Relaxed structures: Ag3AuCd2O8

In Ag3AuCd2O8, every Cd atom was replaced by Zn or Hg. Each began in the structure of Ag3AuCd2O8, and the atoms and the lattice relaxed within its symmetry.

Ag3AuZn2O8 (P-1), relaxed in PBEsol (GPAW):
{"group": "P-1", "cell": {"a": 5.569, "b": 5.671, "c": 6.441, "alpha": 114.4, "beta": 113.61, "gamma": 93.8}, "sites": [["Ag", "1a", 0, 0, 0], ["Ag", "1c", 0, 0.5, 0], ["Ag", "1g", 0, 0.5, 0.5], ["Au", "1h", 0.5, 0.5, 0.5], ["O", "2i", 0.0157, 0.2708, 0.6701], ["O", "2i", 0.216, 0.8582, 0.8169], ["O", "2i", 0.3445, 0.0974, 0.3287], ["O", "2i", 0.4003, 0.5425, 0.1815], ["Zn", "2i", 0.3371, 0.0896, 0.6812]]}

Ag3AuZn2O8 (P-1), relaxed in r2SCAN (VASP):
{"group": "P-1", "cell": {"a": 5.593, "b": 5.665, "c": 6.459, "alpha": 114.13, "beta": 113.82, "gamma": 93.66}, "sites": [["Ag", "1a", 0, 0, 0], ["Ag", "1c", 0, 0.5, 0], ["Ag", "1g", 0, 0.5, 0.5], ["Au", "1h", 0.5, 0.5, 0.5], ["O", "2i", 0.0172, 0.2701, 0.6713], ["O", "2i", 0.2162, 0.8562, 0.8181], ["O", "2i", 0.3467, 0.1017, 0.3294], ["O", "2i", 0.4003, 0.5411, 0.1843], ["Zn", "2i", 0.3412, 0.0924, 0.6879]]}

Ag3AuHg2O8 (P-1), relaxed in HSE06 (VASP):
{"group": "P-1", "cell": {"a": 5.984, "b": 5.998, "c": 6.56, "alpha": 116.74, "beta": 116.57, "gamma": 90.83}, "sites": [["Ag", "1a", 0, 0, 0], ["Ag", "1c", 0, 0.5, 0], ["Ag", "1g", 0, 0.5, 0.5], ["Au", "1h", 0.5, 0.5, 0.5], ["Hg", "2i", 0.3725, 0.1227, 0.7489], ["O", "2i", 0.0125, 0.7123, 0.3427], ["O", "2i", 0.2108, 0.8267, 0.8457], ["O", "2i", 0.328, 0.1329, 0.3444], ["O", "2i", 0.366, 0.4839, 0.1567]]}

Ag3AuHg2O8 (P-1), relaxed in PBEsol (GPAW):
{"group": "P-1", "cell": {"a": 5.943, "b": 5.97, "c": 6.569, "alpha": 116.76, "beta": 116.36, "gamma": 90.63}, "sites": [["Ag", "1a", 0, 0, 0], ["Ag", "1c", 0, 0.5, 0], ["Ag", "1g", 0, 0.5, 0.5], ["Au", "1h", 0.5, 0.5, 0.5], ["Hg", "2i", 0.3718, 0.1219, 0.7489], ["O", "2i", 0.0116, 0.7162, 0.3434], ["O", "2i", 0.2155, 0.8278, 0.8457], ["O", "2i", 0.3285, 0.1251, 0.344], ["O", "2i", 0.3704, 0.4853, 0.1535]]}

Ag3AuZn2O8 (P-1), held on the lattice of Ag3AuCd2O8, relaxed in HSE06 (VASP):
{"group": "P-1", "cell": {"a": 5.913, "b": 5.92, "c": 6.502, "alpha": 116.72, "beta": 116.54, "gamma": 90.67}, "sites": [["Ag", "1a", 0, 0, 0], ["Ag", "1c", 0, 0.5, 0], ["Ag", "1g", 0, 0.5, 0.5], ["Au", "1h", 0.5, 0.5, 0.5], ["O", "2i", 0.0118, 0.2774, 0.6653], ["O", "2i", 0.2052, 0.8558, 0.8208], ["O", "2i", 0.3464, 0.116, 0.3348], ["O", "2i", 0.3849, 0.5346, 0.1796], ["Zn", "2i", 0.3372, 0.0911, 0.685]]}

Ag3AuZn2O8 (P-1), held on the lattice of Ag3AuCd2O8, relaxed in PBEsol (GPAW):
{"group": "P-1", "cell": {"a": 5.863, "b": 5.877, "c": 6.495, "alpha": 116.76, "beta": 116.35, "gamma": 90.52}, "sites": [["Ag", "1a", 0, 0, 0], ["Ag", "1c", 0, 0.5, 0], ["Ag", "1g", 0, 0.5, 0.5], ["Au", "1h", 0.5, 0.5, 0.5], ["O", "2i", 0.0145, 0.2719, 0.6645], ["O", "2i", 0.2122, 0.8613, 0.8209], ["O", "2i", 0.3494, 0.1062, 0.3343], ["O", "2i", 0.3918, 0.5395, 0.1767], ["Zn", "2i", 0.3384, 0.092, 0.6861]]}

Ag3AuZn2O8 (P-1), held on the lattice of Ag3AuCd2O8, relaxed in r2SCAN (VASP):
{"group": "P-1", "cell": {"a": 5.9, "b": 5.903, "c": 6.51, "alpha": 116.54, "beta": 116.42, "gamma": 90.73}, "sites": [["Ag", "1a", 0, 0, 0], ["Ag", "1c", 0, 0.5, 0], ["Ag", "1g", 0, 0.5, 0.5], ["Au", "1h", 0.5, 0.5, 0.5], ["O", "2i", 0.0144, 0.271, 0.6646], ["O", "2i", 0.2124, 0.8597, 0.8223], ["O", "2i", 0.3507, 0.1111, 0.3356], ["O", "2i", 0.3913, 0.5377, 0.1792], ["Zn", "2i", 0.3384, 0.091, 0.6871]]}
